Relaxed structures from a DFT study of an interstitial N2 molecule in amorphous Ga-Zn oxide (Ga:Zn = 1:2)

They can include metastable forms and reference structures, such as a clean host or a free molecule. Learned potentials proposed many of the starting structures, and made any amorphous part.

A periodic cell (Ga24N2O84Zn48), relaxed in r2SCAN:
158
Lattice="12.5613 0 0 0 12.5613 0 0 0 12.5613" pbc="T T T"
Zn 0.385 3.961 0.029
Zn 10.785 8.984 0.011
O 4.701 2.657 0.088
Ga 6.957 11.004 0.238
O 5.406 11.971 0.28
O 2.282 12.094 0.434
Zn 6.362 3.618 0.535
N 3.025 5.907 0.471
O 6.523 9.246 0.545
O 2.945 9.354 0.626
O 7.495 1.821 0.697
O 11.407 10.877 0.723
Ga 8.933 6.33 0.908
O 10.471 7.302 0.995
O 0.633 7.739 0.953
O 9.107 4.453 1.211
N 3.359 5.14 1.174
Zn 4.724 9.02 1.248
O 8.295 11.614 1.321
Zn 3.273 2.654 1.407
Zn 3.96 11.947 1.545
Zn 0.721 11.582 1.557
Zn 10.822 3.7 1.696
O 12.363 4.986 1.752
Ga 10.023 11.398 1.871
Ga 11.965 6.8 1.952
Zn 1.777 8.854 2.095
Ga 7.933 0.876 2.234
O 6.403 4.538 2.185
O 4.721 7.381 2.155
Zn 6.265 6.468 2.289
O 9.918 0.656 2.382
O 0.384 0.755 2.491
O 8.121 6.792 2.489
O 3.587 0.962 2.701
O 4.416 10.416 2.686
Ga 8.105 4.248 2.81
O 2.142 3.095 3.016
O 6.52 0.03 3.116
O 1.268 10.63 3.156
Ga 11.361 1.195 3.383
Ga 1.893 1.27 3.445
O 7.953 2.464 3.374
Zn 0.463 4.168 3.394
O 10.399 10.457 3.395
O 11.369 3.034 3.519
O 12.031 7.299 3.692
Ga 5.858 10.976 3.716
Zn 3.882 7.26 3.825
O 2.141 8.057 3.826
Zn 4.992 0.893 4.078
O 9.139 4.885 4.202
O 7.047 9.698 4.19
Zn 3.006 10.372 4.237
Zn 12.167 10.983 4.207
Zn 3.066 4.16 4.347
O 4.388 5.481 4.449
Zn 8.703 6.764 4.362
Zn 8.906 10.248 4.604
O 1.361 5.126 4.75
O 11.427 0.23 4.947
Ga 0.991 6.93 4.853
O 4.583 11.639 4.94
Zn 10.289 3.645 5.116
O 6.841 6.789 5.101
Zn 11.277 8.421 5.141
O 1.694 0.96 5.218
Ga 7.503 2.574 5.178
O 4.57 8.565 5.23
O 9.35 8.399 5.394
Ga 6.376 8.525 5.421
O 5.959 1.673 5.475
Ga 5.692 5.485 5.694
O 12.247 9.952 5.815
O 9.122 2.27 5.935
O 8.451 11.55 5.923
Zn 9.675 0.401 6.048
O 6.838 4.111 6.115
O 3.386 3.411 6.183
O 12.106 6.994 6.258
O 2.682 10.248 6.334
O 2.192 7.16 6.41
Zn 12.508 0.681 6.569
Ga 2.521 1.838 6.608
Ga 3.406 8.511 6.647
O 11.203 4.096 6.787
Zn 2.84 5.293 6.84
Zn 4.274 11.59 6.834
Zn 5.144 2.595 6.892
O 9.133 6.293 7.126
Ga 0.95 10.307 7.078
Ga 10.943 5.873 7.171
Ga 8.785 8.125 7.179
O 7.03 8.737 7.157
O 4.761 5.726 7.334
O 3.838 0.861 7.428
Zn 7.334 11.292 7.417
O 10.791 0.961 7.612
Zn 7.922 4.854 7.587
O 1.057 2.008 7.689
O 0.574 11.887 7.918
Zn 0.728 7.099 7.96
Zn 10.127 2.741 8.094
Zn 0.28 3.736 8.052
O 1.514 5.201 8.249
O 4.193 8.431 8.265
O 5.624 11.459 8.252
O 1.062 9.009 8.409
Zn 5.959 7.716 8.591
O 5.461 3.089 8.68
O 8.552 3.551 8.775
O 11.569 6.383 8.827
O 9.45 8.739 8.755
O 8.709 11.566 8.807
Zn 10.675 12.117 8.784
Ga 5.1 4.859 8.962
Zn 1.377 0.652 9.166
Zn 4.671 0.752 9.232
O 6.739 5.822 9.222
O 11.564 3.304 9.453
Zn 2.906 8.894 9.616
Zn 7.136 2.694 9.689
Zn 12.467 9.555 9.838
Zn 10.276 7.455 9.972
Ga 9.019 10.124 10.009
Zn 5.633 10.435 9.96
Zn 2.113 5.572 10.075
O 10.874 10.798 10.12
O 2.998 1.253 10.22
O 6.438 8.652 10.174
Zn 8.066 0.193 10.29
O 6.289 1.055 10.299
O 3.831 4.742 10.27
Zn 11.339 4.991 10.315
O 3.74 10.453 10.442
O 2.073 7.464 10.546
Ga 7.879 5.413 10.703
O 0.173 0.686 10.807
O 9.433 1.372 10.842
Zn 11.282 1.96 10.82
O 9.646 5.808 10.8
Zn 3.528 3.008 11.048
O 7.438 11.026 11
O 11.762 8.191 11.064
O 0.933 10.432 11.214
O 0.469 5.45 11.331
O 7.367 3.796 11.393
O 9.094 8.945 11.494
Zn 11.994 11.627 11.539
Ga 0.697 7.308 11.725
Ga 7.319 8.343 11.723
Zn 1.798 1.037 11.862
Ga 2.612 10.558 11.872
Zn 5.879 1.136 12.209
Zn 8.982 2.703 12.203
O 7.52 6.562 12.222
O 1.965 2.867 12.473
O 11.15 3.039 12.475

A periodic cell (Ga24N2O84Zn48), relaxed in HSE06:
158
Lattice="12.5613 0 0 0 12.5613 0 0 0 12.5613" pbc="T T T"
Zn 0.387 3.965 0.028
Zn 10.779 8.98 0.005
O 4.71 2.668 0.097
Ga 6.959 11.005 0.247
O 5.419 11.981 0.298
N 3.146 5.963 0.43
O 2.28 12.093 0.428
Zn 6.377 3.619 0.536
O 6.518 9.252 0.543
O 2.947 9.372 0.642
O 7.509 1.823 0.702
O 11.4 10.887 0.724
O 0.642 7.72 0.946
Ga 8.925 6.359 0.951
O 10.479 7.302 0.999
N 3.341 5.154 1.13
O 9.11 4.492 1.244
Zn 4.724 9.017 1.263
O 8.301 11.619 1.317
Zn 3.273 2.652 1.409
Zn 3.957 11.943 1.545
Zn 0.727 11.586 1.562
Zn 10.82 3.724 1.686
O 12.367 4.989 1.747
Ga 11.972 6.8 1.95
Ga 10.024 11.403 1.875
Zn 1.776 8.843 2.096
Ga 7.935 0.869 2.235
O 6.423 4.557 2.179
O 4.727 7.382 2.17
Zn 6.277 6.479 2.309
O 9.917 0.656 2.389
O 0.39 0.757 2.498
O 8.118 6.881 2.498
O 3.587 0.962 2.702
O 4.42 10.42 2.695
Ga 8.104 4.225 2.814
O 2.147 3.09 3.02
O 6.533 0.015 3.123
O 1.267 10.628 3.155
Ga 11.366 1.199 3.376
Ga 1.899 1.272 3.445
O 7.932 2.456 3.376
Zn 0.468 4.157 3.378
O 10.391 10.468 3.399
O 11.367 3.034 3.507
O 12.033 7.298 3.686
Ga 5.857 10.97 3.724
Zn 3.881 7.252 3.833
O 2.137 8.04 3.822
Zn 5.005 0.878 4.075
O 9.122 4.888 4.197
O 7.038 9.7 4.217
Zn 3.006 10.379 4.24
Zn 12.163 10.982 4.211
Zn 3.051 4.163 4.361
Zn 8.688 6.767 4.363
O 4.385 5.472 4.461
Zn 8.901 10.242 4.617
O 1.349 5.122 4.738
Ga 0.989 6.92 4.845
O 11.439 0.239 4.937
O 4.588 11.637 4.945
Zn 10.285 3.648 5.103
O 6.828 6.783 5.099
Zn 11.28 8.418 5.142
O 1.707 0.964 5.213
Ga 7.498 2.575 5.183
O 4.569 8.555 5.241
O 9.354 8.396 5.409
Ga 6.369 8.513 5.429
O 5.953 1.687 5.471
Ga 5.689 5.478 5.699
O 12.255 9.949 5.814
O 9.125 2.266 5.907
O 8.459 11.555 5.931
Zn 9.687 0.406 6.024
O 6.838 4.112 6.115
O 3.373 3.411 6.19
O 12.104 6.984 6.245
O 2.686 10.238 6.334
O 2.19 7.156 6.401
Zn 12.512 0.67 6.574
Ga 2.516 1.837 6.608
Ga 3.4 8.504 6.647
O 11.2 4.103 6.775
Zn 4.266 11.599 6.838
Zn 5.13 2.604 6.886
Zn 2.846 5.299 6.855
O 9.135 6.29 7.132
Ga 0.956 10.303 7.075
Ga 10.941 5.874 7.164
Ga 8.781 8.116 7.182
O 7.025 8.701 7.16
O 4.768 5.709 7.343
O 3.836 0.871 7.427
Zn 7.335 11.316 7.419
O 10.791 0.948 7.603
Zn 7.926 4.847 7.596
O 1.056 2.011 7.683
Zn 0.724 7.101 7.941
O 0.612 11.889 7.901
Zn 0.279 3.739 8.039
Zn 10.14 2.736 8.078
O 1.512 5.205 8.249
O 4.179 8.407 8.263
O 5.621 11.457 8.25
O 1.058 9.01 8.404
Zn 5.953 7.713 8.602
O 5.458 3.083 8.681
O 8.544 3.506 8.738
O 11.574 6.388 8.811
O 9.439 8.741 8.753
O 8.691 11.557 8.822
Zn 10.626 12.125 8.79
Ga 5.101 4.848 8.97
Zn 1.372 0.66 9.164
Zn 4.67 0.778 9.232
O 6.731 5.805 9.244
O 11.566 3.307 9.443
Zn 2.908 8.885 9.618
Zn 7.13 2.706 9.691
Zn 12.473 9.555 9.843
Zn 10.279 7.456 9.954
Ga 9.02 10.117 10.011
Zn 5.625 10.431 9.961
Zn 2.114 5.582 10.07
O 10.869 10.794 10.11
O 2.997 1.263 10.22
O 6.427 8.646 10.186
Zn 8.052 0.181 10.306
O 6.292 1.062 10.306
O 3.825 4.736 10.263
Zn 11.341 4.997 10.295
O 3.733 10.439 10.456
O 2.064 7.465 10.553
Ga 7.876 5.424 10.724
O 9.637 5.806 10.741
O 0.171 0.685 10.806
O 9.456 1.33 10.832
Zn 11.292 1.972 10.816
O 7.433 11.015 11.012
Zn 3.523 3.014 11.067
O 11.758 8.188 11.061
O 0.927 10.432 11.221
O 0.465 5.446 11.328
O 7.394 3.796 11.399
O 9.087 8.953 11.496
Zn 11.981 11.623 11.527
Ga 0.685 7.3 11.72
Ga 7.317 8.352 11.727
Zn 1.798 1.033 11.851
Ga 2.603 10.551 11.877
Zn 5.878 1.142 12.216
Zn 8.991 2.666 12.181
O 7.543 6.577 12.23
O 1.963 2.859 12.48
O 11.136 3.043 12.474
